Relaxed structures from a DFT study of SF6 adsorbed on bare RuAl(110)

They can include metastable forms and reference structures, such as a clean host or a free molecule. Learned potentials proposed many of the starting structures, and made any amorphous part.

A slab (Al32F6Ru32S), relaxed in r2SCAN+rVV10 with the first 32 atoms held:
71
Lattice="11.9071 0 0 -5.9535 8.4196 0 0 0 27" pbc="T T F"
Al 1.488 0 5
Al 4.465 0 5
Al 7.442 0 5
Al 10.419 0 5
Ru 0 2.105 5
Ru 2.977 2.105 5
Ru 5.954 2.105 5
Ru 8.93 2.105 5
Al -1.488 4.21 5
Al 1.488 4.21 5
Al 4.465 4.21 5
Al 7.442 4.21 5
Ru -2.977 6.315 5
Ru 0 6.315 5
Ru 2.977 6.315 5
Ru 5.954 6.315 5
Ru 0 0 7.105
Ru 2.977 0 7.105
Ru 5.954 0 7.105
Ru 8.93 0 7.105
Al -1.488 2.105 7.105
Al 1.488 2.105 7.105
Al 4.465 2.105 7.105
Al 7.442 2.105 7.105
Ru -2.977 4.21 7.105
Ru 0 4.21 7.105
Ru 2.977 4.21 7.105
Ru 5.954 4.21 7.105
Al -4.465 6.315 7.105
Al -1.488 6.315 7.105
Al 1.488 6.315 7.105
Al 4.465 6.315 7.105
Al 1.488 0 9.19
Al 4.466 0 9.194
Al 7.442 0 9.191
Al 10.418 0 9.194
Ru 0 2.104 9.193
Ru 2.977 2.104 9.193
Ru 5.953 2.104 9.191
Ru 8.931 2.104 9.191
Al -1.488 4.21 9.189
Al 1.488 4.21 9.189
Al 4.465 4.21 9.189
Al 7.442 4.21 9.19
Ru -2.977 6.315 9.193
Ru -0.001 6.315 9.191
Ru 2.978 6.315 9.19
Ru 5.954 6.315 9.193
Ru 0.004 0 11.289
Ru 2.974 0 11.289
Ru 5.958 0 11.293
Ru 8.926 0 11.293
Al 1.489 2.107 11.289
Al 4.466 2.103 11.288
Al 7.441 2.113 11.276
Al 10.418 2.103 11.287
Ru -2.974 4.211 11.288
Ru -0.002 4.209 11.288
Ru 2.979 4.208 11.287
Ru 5.951 4.211 11.288
Al -1.487 6.317 11.287
Al 1.489 6.307 11.272
Al 4.464 6.317 11.287
Al 7.442 6.313 11.289
F 6.348 0.058 14.332
F 8.586 0.074 14.31
F 1.531 6.602 14.738
S 1.526 8.052 15.354
F 7.475 1.086 15.956
F 0.425 7.614 16.387
F 2.653 7.63 16.365

A slab (Al32F6Ru32S), relaxed in r2SCAN+rVV10 with the first 32 atoms held:
71
Lattice="11.9071 0 0 -5.9535 8.4196 0 0 0 27" pbc="T T F"
Al 1.488 0 5
Al 4.465 0 5
Al 7.442 0 5
Al 10.419 0 5
Ru 0 2.105 5
Ru 2.977 2.105 5
Ru 5.954 2.105 5
Ru 8.93 2.105 5
Al -1.488 4.21 5
Al 1.488 4.21 5
Al 4.465 4.21 5
Al 7.442 4.21 5
Ru -2.977 6.315 5
Ru 0 6.315 5
Ru 2.977 6.315 5
Ru 5.954 6.315 5
Ru 0 0 7.105
Ru 2.977 0 7.105
Ru 5.954 0 7.105
Ru 8.93 0 7.105
Al -1.488 2.105 7.105
Al 1.488 2.105 7.105
Al 4.465 2.105 7.105
Al 7.442 2.105 7.105
Ru -2.977 4.21 7.105
Ru 0 4.21 7.105
Ru 2.977 4.21 7.105
Ru 5.954 4.21 7.105
Al -4.465 6.315 7.105
Al -1.488 6.315 7.105
Al 1.488 6.315 7.105
Al 4.465 6.315 7.105
Al 1.488 0 9.19
Al 4.466 0 9.194
Al 7.442 0 9.191
Al 10.418 0.001 9.194
Ru 0 2.105 9.193
Ru 2.977 2.105 9.193
Ru 5.952 2.104 9.191
Ru 8.931 2.104 9.191
Al -1.489 4.21 9.189
Al 1.488 4.21 9.189
Al 4.465 4.21 9.188
Al 7.442 4.21 9.19
Ru -2.977 6.316 9.193
Ru -0.001 6.316 9.19
Ru 2.978 6.316 9.19
Ru 5.954 6.316 9.193
Ru 0.004 0.001 11.289
Ru 2.973 0.001 11.288
Ru 5.959 0 11.292
Ru 8.925 0.001 11.292
Al 1.489 2.108 11.289
Al 4.466 2.103 11.287
Al 7.442 2.115 11.274
Al 10.418 2.103 11.287
Ru -2.974 4.212 11.288
Ru -0.003 4.209 11.288
Ru 2.98 4.209 11.287
Ru 5.95 4.212 11.287
Al -1.488 6.318 11.286
Al 1.489 6.305 11.271
Al 4.464 6.318 11.287
Al 7.442 6.313 11.289
F 6.316 0.004 14.274
F 8.557 0.009 14.266
F 1.489 6.656 15.032
S 1.487 8.195 15.366
F 7.439 1.318 15.68
F 2.605 7.969 16.447
F 0.378 7.964 16.455

A slab (Al32F6Ru32S), relaxed in r2SCAN+rVV10 with the first 32 atoms held:
71
Lattice="11.9071 0 0 -5.9535 8.4196 0 0 0 27" pbc="T T F"
Al 1.488 0 5
Al 4.465 0 5
Al 7.442 0 5
Al 10.419 0 5
Ru 0 2.105 5
Ru 2.977 2.105 5
Ru 5.954 2.105 5
Ru 8.93 2.105 5
Al -1.488 4.21 5
Al 1.488 4.21 5
Al 4.465 4.21 5
Al 7.442 4.21 5
Ru -2.977 6.315 5
Ru 0 6.315 5
Ru 2.977 6.315 5
Ru 5.954 6.315 5
Ru 0 0 7.105
Ru 2.977 0 7.105
Ru 5.954 0 7.105
Ru 8.93 0 7.105
Al -1.488 2.105 7.105
Al 1.488 2.105 7.105
Al 4.465 2.105 7.105
Al 7.442 2.105 7.105
Ru -2.977 4.21 7.105
Ru 0 4.21 7.105
Ru 2.977 4.21 7.105
Ru 5.954 4.21 7.105
Al -4.465 6.315 7.105
Al -1.488 6.315 7.105
Al 1.488 6.315 7.105
Al 4.465 6.315 7.105
Al 1.489 0 9.19
Al 4.465 0.001 9.189
Al 7.443 0.001 9.189
Al 10.418 0 9.19
Ru 0 2.105 9.193
Ru 2.976 2.106 9.191
Ru 5.954 2.105 9.191
Ru 8.932 2.106 9.191
Al -1.487 4.21 9.19
Al 1.487 4.21 9.189
Al 4.468 4.21 9.193
Al 7.44 4.21 9.193
Ru -2.976 6.314 9.192
Ru 0 6.315 9.193
Ru 2.976 6.314 9.192
Ru 5.954 6.314 9.193
Ru 0 0 11.287
Ru 2.978 0.001 11.289
Ru 5.953 0.002 11.287
Ru 8.93 0.001 11.289
Al -1.488 2.104 11.288
Al 1.488 2.104 11.288
Al 4.463 2.106 11.279
Al 7.444 2.105 11.278
Ru -2.973 4.21 11.285
Ru 0 4.21 11.29
Ru 2.973 4.21 11.285
Ru 5.954 4.212 11.3
Al -4.463 6.317 11.284
Al -1.487 6.316 11.288
Al 1.488 6.316 11.289
Al 4.463 6.316 11.284
F 5.913 4.331 14.216
F 5.217 2.276 14.743
F 7.394 2.749 14.752
S 6.119 3.357 15.452
F 4.844 3.97 16.139
F 7.02 4.442 16.149
F 6.323 2.392 16.675

A slab (Al32F6Ru32S), relaxed in r2SCAN+rVV10 with the first 32 atoms held:
71
Lattice="11.9071 0 0 -5.9535 8.4196 0 0 0 27" pbc="T T F"
Al 1.488 0 5
Al 4.465 0 5
Al 7.442 0 5
Al 10.419 0 5
Ru 0 2.105 5
Ru 2.977 2.105 5
Ru 5.954 2.105 5
Ru 8.93 2.105 5
Al -1.488 4.21 5
Al 1.488 4.21 5
Al 4.465 4.21 5
Al 7.442 4.21 5
Ru -2.977 6.315 5
Ru 0 6.315 5
Ru 2.977 6.315 5
Ru 5.954 6.315 5
Ru 0 0 7.105
Ru 2.977 0 7.105
Ru 5.954 0 7.105
Ru 8.93 0 7.105
Al -1.488 2.105 7.105
Al 1.488 2.105 7.105
Al 4.465 2.105 7.105
Al 7.442 2.105 7.105
Ru -2.977 4.21 7.105
Ru 0 4.21 7.105
Ru 2.977 4.21 7.105
Ru 5.954 4.21 7.105
Al -4.465 6.315 7.105
Al -1.488 6.315 7.105
Al 1.488 6.315 7.105
Al 4.465 6.315 7.105
Al -1.557 8.369 9.135
Al 1.559 8.396 9.144
Al 1.481 0.001 9.222
Al 10.428 0.015 9.187
Ru -0.005 2.112 9.168
Ru 8.921 2.111 9.179
Al -1.49 4.205 9.164
Al 1.5 4.2 9.165
Al 4.458 4.207 9.196
Al 7.439 4.207 9.167
Ru -2.986 6.296 9.205
Ru -0.001 6.314 9.218
Ru 2.991 6.316 9.248
Ru 5.939 6.319 9.22
Ru 3.016 2.102 9.254
Ru 5.94 2.054 9.274
Ru 5.975 0.211 11.07
Al 1.449 2.042 11.219
Al -1.497 2.195 11.227
Ru 6.017 4.139 11.243
Ru -0.005 4.163 11.212
Ru 8.972 0.077 11.287
Ru 11.829 0.077 11.298
Al 7.585 2.168 11.349
Ru -2.96 4.305 11.256
Al 4.492 6.151 11.33
Al -4.479 6.368 11.293
Al -1.414 6.356 11.339
Al 1.446 6.432 11.302
Ru -2.907 8.346 11.289
Al 4.356 2.206 11.542
Ru 2.864 4.246 11.482
F 0.069 6.191 12.622
F 4.4 7.188 12.759
F 3.785 1.327 12.963
S 2.81 4.309 13.493
F 1.918 3.359 14.416
F 4.087 4.086 14.421
F 2.374 5.581 14.363

A slab (Al32F6Ru32S), relaxed in r2SCAN+rVV10 with the first 32 atoms held:
71
Lattice="11.9071 0 0 -5.9535 8.4196 0 0 0 27" pbc="T T F"
Al 1.488 0 5
Al 4.465 0 5
Al 7.442 0 5
Al 10.419 0 5
Ru 0 2.105 5
Ru 2.977 2.105 5
Ru 5.954 2.105 5
Ru 8.93 2.105 5
Al -1.488 4.21 5
Al 1.488 4.21 5
Al 4.465 4.21 5
Al 7.442 4.21 5
Ru -2.977 6.315 5
Ru 0 6.315 5
Ru 2.977 6.315 5
Ru 5.954 6.315 5
Ru 0 0 7.105
Ru 2.977 0 7.105
Ru 5.954 0 7.105
Ru 8.93 0 7.105
Al -1.488 2.105 7.105
Al 1.488 2.105 7.105
Al 4.465 2.105 7.105
Al 7.442 2.105 7.105
Ru -2.977 4.21 7.105
Ru 0 4.21 7.105
Ru 2.977 4.21 7.105
Ru 5.954 4.21 7.105
Al -4.465 6.315 7.105
Al -1.488 6.315 7.105
Al 1.488 6.315 7.105
Al 4.465 6.315 7.105
Al 10.428 0.004 9.196
Ru 0 2.108 9.195
Ru 2.984 2.095 9.183
Ru 5.957 2.093 9.166
Ru 8.929 2.104 9.189
Al -1.494 4.206 9.171
Al 1.494 4.21 9.183
Al 4.48 4.191 9.175
Al 7.424 4.201 9.172
Ru -2.975 6.311 9.223
Ru 0 6.309 9.208
Al -4.482 8.412 9.178
Al -1.485 8.41 9.171
Al 1.49 8.411 9.165
Ru 2.995 6.312 9.275
Ru 5.93 6.306 9.273
Ru 2.984 0.114 11.218
Ru 8.88 0.109 11.223
Al -1.472 2.133 11.25
Al 4.525 2.052 11.239
Al 7.376 2.089 11.237
Ru 3.012 4.092 11.224
Ru 8.901 4.115 11.227
Ru 0.001 8.338 11.242
Al 1.448 2.173 11.253
Ru 5.942 4.16 11.287
Ru -0.033 4.3 11.254
Al -4.435 6.345 11.29
Al -1.566 6.321 11.363
Al 1.525 6.278 11.376
Ru 0.026 0.049 11.492
Al 4.446 6.408 11.495
F -3.115 6.325 12.648
F 2.857 6.586 12.673
F 5.16 5.501 12.856
S 0.023 0.086 13.504
F 0.407 1.377 14.39
F 4.686 8.25 14.408
F -5.037 7.584 14.454

A slab (Al32F6Ru32S), relaxed in rev-vdW-DF2 with the first 32 atoms held:
71
Lattice="11.9714 0 0 -5.9857 8.465 0 0 0 27.1458" pbc="T T F"
Al 1.496 0 5.027
Al 4.489 0 5.027
Al 7.482 0 5.027
Al 10.475 0 5.027
Ru 0 2.116 5.027
Ru 2.993 2.116 5.027
Ru 5.986 2.116 5.027
Ru 8.978 2.116 5.027
Al -1.496 4.233 5.027
Al 1.496 4.233 5.027
Al 4.489 4.233 5.027
Al 7.482 4.233 5.027
Ru -2.993 6.349 5.027
Ru 0 6.349 5.027
Ru 2.993 6.349 5.027
Ru 5.986 6.349 5.027
Ru 0 0 7.143
Ru 2.993 0 7.143
Ru 5.986 0 7.143
Ru 8.978 0 7.143
Al -1.496 2.116 7.143
Al 1.496 2.116 7.143
Al 4.489 2.116 7.143
Al 7.482 2.116 7.143
Ru -2.993 4.233 7.143
Ru 0 4.233 7.143
Ru 2.993 4.233 7.143
Ru 5.986 4.233 7.143
Al -4.489 6.349 7.143
Al -1.496 6.349 7.143
Al 1.496 6.349 7.143
Al 4.489 6.349 7.143
Al 1.496 0 9.232
Al 4.489 0 9.232
Al 7.482 0 9.233
Al 10.475 0 9.232
Ru -0.001 2.117 9.24
Ru 2.994 2.117 9.24
Ru 5.986 2.117 9.242
Ru 8.978 2.117 9.242
Al -1.496 4.233 9.234
Al 1.497 4.233 9.233
Al 4.489 4.233 9.234
Al 7.482 4.233 9.233
Ru -2.993 6.349 9.242
Ru -0.001 6.348 9.241
Ru 2.994 6.348 9.241
Ru 5.986 6.349 9.242
Ru -0.001 0 11.33
Ru 2.994 0 11.33
Ru 5.984 0.002 11.33
Ru 8.98 0.002 11.33
Ru 0.001 4.234 11.331
Ru 2.992 4.234 11.331
Ru 5.988 4.233 11.331
Ru 8.977 4.233 11.331
Al -1.495 2.118 11.37
Al 1.496 2.112 11.358
Al 4.489 2.118 11.37
Al 7.482 2.115 11.371
Al -1.497 6.349 11.37
Al 4.489 6.349 11.37
Al -4.489 6.35 11.371
Al 1.496 6.355 11.362
F 0.401 4.336 14.518
F 2.665 4.308 14.496
F 1.512 2.394 14.838
S 1.537 3.833 15.533
F 1.561 5.274 16.215
F 2.669 3.333 16.536
F 0.412 3.361 16.558

A slab (Al32F6Ru32S), relaxed in vdW-DF2 with the first 32 atoms held:
71
Lattice="12.2309 0 0 -6.1155 8.6486 0 0 0 27.7344" pbc="T T F"
Al 1.528 0 5.136
Al 4.586 0 5.136
Al 7.644 0 5.136
Al 10.702 0 5.136
Ru 0 2.162 5.136
Ru 3.058 2.162 5.136
Ru 6.116 2.162 5.136
Ru 9.173 2.162 5.136
Al -1.529 4.324 5.136
Al 1.529 4.324 5.136
Al 4.586 4.324 5.136
Al 7.644 4.324 5.136
Ru -3.058 6.487 5.136
Ru 0 6.487 5.136
Ru 3.058 6.487 5.136
Ru 6.116 6.487 5.136
Ru 0 0 7.298
Ru 3.058 0 7.298
Ru 6.116 0 7.298
Ru 9.173 0 7.298
Al -1.528 2.162 7.298
Al 1.529 2.162 7.298
Al 4.586 2.162 7.298
Al 7.644 2.162 7.298
Ru -3.058 4.324 7.298
Ru 0 4.324 7.298
Ru 3.058 4.324 7.298
Ru 6.116 4.324 7.298
Al -4.586 6.487 7.298
Al -1.528 6.487 7.298
Al 1.529 6.487 7.298
Al 4.586 6.487 7.298
Al 1.529 0.001 9.404
Al 4.577 -0.001 9.432
Al 10.708 0.002 9.43
Ru 6.12 2.164 9.432
Ru 9.17 2.168 9.433
Al -1.518 4.325 9.424
Al 4.577 4.322 9.424
Al 7.643 4.321 9.424
Ru -3.062 6.479 9.433
Ru -0.003 6.474 9.438
Ru 3.063 6.474 9.438
Ru 6.117 6.48 9.433
Al 1.531 8.645 9.419
Ru 0.012 2.18 9.481
Ru 3.044 2.179 9.483
Al 1.529 4.341 9.5
Ru -6.055 8.574 11.549
Ru 6.133 0.012 11.562
Ru 9.158 0.016 11.568
Al 4.591 2.119 11.58
Al 10.708 2.113 11.581
Al 7.641 2.177 11.626
Ru -3.034 4.295 11.552
Ru 6.095 4.304 11.554
Al 7.65 6.385 11.601
Al 1.531 6.514 11.568
Al -1.562 6.552 11.585
Al 4.612 6.55 11.592
Ru -3.123 8.579 11.558
Al 1.525 2.325 11.651
Ru -0.071 4.392 11.679
Ru 3.128 4.391 11.67
F 1.565 1.576 13.256
F -0.043 4.447 13.843
F 3.109 4.44 13.841
S 1.54 3.698 15.119
F 1.541 5.179 15.723
F 0.358 3.176 16.136
F 2.725 3.174 16.128

A slab (Al32F6Ru32S), relaxed in rev-vdW-DF2 with the first 32 atoms held:
71
Lattice="11.9714 0 0 -5.9857 8.465 0 0 0 27.1458" pbc="T T F"
Al 1.496 0 5.027
Al 4.489 0 5.027
Al 7.482 0 5.027
Al 10.475 0 5.027
Ru 0 2.116 5.027
Ru 2.993 2.116 5.027
Ru 5.986 2.116 5.027
Ru 8.978 2.116 5.027
Al -1.496 4.233 5.027
Al 1.496 4.233 5.027
Al 4.489 4.233 5.027
Al 7.482 4.233 5.027
Ru -2.993 6.349 5.027
Ru 0 6.349 5.027
Ru 2.993 6.349 5.027
Ru 5.986 6.349 5.027
Ru 0 0 7.143
Ru 2.993 0 7.143
Ru 5.986 0 7.143
Ru 8.978 0 7.143
Al -1.496 2.116 7.143
Al 1.496 2.116 7.143
Al 4.489 2.116 7.143
Al 7.482 2.116 7.143
Ru -2.993 4.233 7.143
Ru 0 4.233 7.143
Ru 2.993 4.233 7.143
Ru 5.986 4.233 7.143
Al -4.489 6.349 7.143
Al -1.496 6.349 7.143
Al 1.496 6.349 7.143
Al 4.489 6.349 7.143
Ru 0.002 2.104 9.243
Ru 2.989 2.103 9.219
Ru 5.979 2.103 9.223
Ru 8.975 2.122 9.246
Al -1.478 4.227 9.234
Al 1.504 4.215 9.228
Al 4.479 4.212 9.197
Al 7.48 4.231 9.211
Ru -3.004 6.337 9.232
Al -4.478 8.447 9.198
Al -1.504 8.445 9.218
Al 1.518 8.456 9.238
Al 4.461 8.462 9.228
Ru 0.016 6.343 9.281
Ru 5.967 6.351 9.335
Ru 3.009 6.332 9.352
Ru 0.039 0.154 11.236
Ru 5.972 4.127 11.242
Ru 5.957 0.095 11.282
Al 1.555 2.149 11.331
Al 4.443 2.077 11.331
Al -1.494 2.227 11.33
Al 7.507 2.167 11.329
Ru 0.05 4.204 11.315
Ru 3.056 4.17 11.29
Ru -3.009 4.326 11.3
Al -1.502 6.383 11.343
Ru -3.017 8.431 11.299
Al 1.504 6.48 11.431
Al 7.44 6.359 11.457
Ru 8.998 0.104 11.558
Al 4.524 6.455 11.596
F 6.082 6.534 12.784
F 3.642 5.587 12.902
F 0.72 5.832 12.884
S 8.968 0.234 13.587
F 8.99 1.662 14.405
F 1.78 8.171 14.538
F 4.109 8.105 14.591

A slab (Al32F6Ru32S), relaxed in vdW-DF2 with the first 32 atoms held:
71
Lattice="12.2309 0 0 -6.1155 8.6486 0 0 0 27.7344" pbc="T T F"
Al 1.528 0 5.136
Al 4.586 0 5.136
Al 7.644 0 5.136
Al 10.702 0 5.136
Ru 0 2.162 5.136
Ru 3.058 2.162 5.136
Ru 6.116 2.162 5.136
Ru 9.173 2.162 5.136
Al -1.529 4.324 5.136
Al 1.529 4.324 5.136
Al 4.586 4.324 5.136
Al 7.644 4.324 5.136
Ru -3.058 6.487 5.136
Ru 0 6.487 5.136
Ru 3.058 6.487 5.136
Ru 6.116 6.487 5.136
Ru 0 0 7.298
Ru 3.058 0 7.298
Ru 6.116 0 7.298
Ru 9.173 0 7.298
Al -1.528 2.162 7.298
Al 1.529 2.162 7.298
Al 4.586 2.162 7.298
Al 7.644 2.162 7.298
Ru -3.058 4.324 7.298
Ru 0 4.324 7.298
Ru 3.058 4.324 7.298
Ru 6.116 4.324 7.298
Al -4.586 6.487 7.298
Al -1.528 6.487 7.298
Al 1.529 6.487 7.298
Al 4.586 6.487 7.298
Ru 3.052 2.144 9.403
Ru 6.108 2.15 9.409
Ru 0.002 2.153 9.433
Ru 9.17 2.165 9.447
Al -1.507 4.322 9.435
Al 1.543 4.309 9.433
Al 4.57 4.303 9.396
Al 7.643 4.326 9.411
Ru -3.068 6.474 9.416
Al -4.57 8.622 9.389
Al -1.537 8.626 9.417
Al 1.549 8.646 9.438
Al 4.552 8.645 9.419
Ru 0.021 6.482 9.483
Ru 3.073 6.478 9.589
Ru 6.093 6.489 9.559
Ru 6.078 0.117 11.531
Ru 0.041 0.21 11.461
Ru 3.139 4.233 11.55
Ru 6.101 4.184 11.484
Ru -3.089 8.612 11.546
Al 4.521 2.115 11.562
Al 1.612 2.21 11.571
Al 7.669 2.221 11.56
Al -1.524 2.31 11.569
Ru 0.054 4.288 11.566
Ru -3.074 4.43 11.55
Al -1.543 6.529 11.57
Al 7.611 6.494 11.715
Al 1.526 6.708 11.673
Ru 9.211 0.148 11.879
Al 4.666 6.668 11.886
F 6.276 6.666 13.05
F 3.833 5.725 13.15
F 0.919 5.929 13.135
S 9.165 0.283 13.941
F 9.237 1.771 14.772
F 1.777 8.456 14.92
F 4.173 8.293 15.005
